Relaxed structures from a DFT study of these cases:
- solid Cu(C4H2Cl6N3)2 (C4H2Cl6N3 has SMILES N=C(N=C([NH-])C(Cl)(Cl)Cl)C(Cl)(Cl)Cl); molecular crystal, 1 formula unit per primitive cell
- gaseous Cu(C4H2Cl6N3)2 (C4H2Cl6N3 has SMILES N=C(N=C([NH-])C(Cl)(Cl)Cl)C(Cl)(Cl)Cl); 1 formula unit per primitive cell

They can include metastable forms, forms that only their symmetry keeps from distorting, and reference structures, such as a clean host or a free molecule. Many lattices were held, and may come from another functional.

The crystal (Cu(C4H2Cl6N3)2, net moment 1 μB), relaxed in rev-vdW-DF2 with the lattice free:
{"group": "P-1", "cell": {"a": 5.895, "b": 8.923, "c": 10.796, "alpha": 98.44, "beta": 98.27, "gamma": 102.68}, "sites": [["C", "2i", 0.141, 0.7467, 0.6554], ["C", "2i", 0.1653, 0.8737, 0.775], ["C", "2i", 0.3926, 0.1193, 0.8766], ["C", "2i", 0.4167, 0.741, 0.1449], ["Cl", "2i", 0.0013, 0.1872, 0.476], ["Cl", "2i", 0.036, 0.4388, 0.3312], ["Cl", "2i", 0.1922, 0.8053, 0.2151], ["Cl", "2i", 0.2827, 0.6056, 0.0005], ["Cl", "2i", 0.4242, 0.7235, 0.6303], ["Cl", "2i", 0.4321, 0.3567, 0.7483], ["Cu", "1a", 0, 0, 0], ["H", "2i", 0.0965, 0.2579, 0.168], ["H", "2i", 0.3799, 0.2319, 0.0449], ["N", "2i", 0.0191, 0.8504, 0.8543], ["N", "2i", 0.3003, 0.1314, 0.9799], ["N", "2i", 0.3359, 0.0008, 0.7782]]}

A free molecule (8 C, 12 Cl, 1 Cu, 4 H and 6 N atoms, net moment 1 μB), relaxed in rev-vdW-DF2:
31
pbc="F F F"
H -1.253 -1.238 -1.93
H -0.863 1.926 1.541
H 1.182 -1.204 -1.996
H 0.935 0.515 2.386
Cl -4.064 0.864 -3.438
Cl -2.965 -1.816 -3.367
Cl -5.064 -1.087 -1.508
Cl -3.689 3.935 -0.103
Cl -4.672 1.978 1.831
Cl -2.289 3.525 2.4
Cl 3.986 -3.532 -0.852
Cl 5.004 -0.954 -1.775
Cl 2.845 -2.264 -3.194
Cl 3.749 -1.893 3.386
Cl 2.409 0.555 4.161
Cl 4.75 0.69 2.459
N -3.115 1.013 -0.573
N 3.115 -1.013 0.573
C -2.604 0.033 -1.314
C -2.409 1.597 0.391
C 2.569 -1.235 -0.619
C 2.444 -0.396 1.542
N -1.408 -0.493 -1.245
N -1.183 1.335 0.768
N 1.366 -0.921 -1.029
N 1.225 0.078 1.506
C -3.629 -0.485 -2.365
C -3.226 2.715 1.103
C 3.557 -1.965 -1.575
C 3.298 -0.265 2.837
Cu 0 0 0
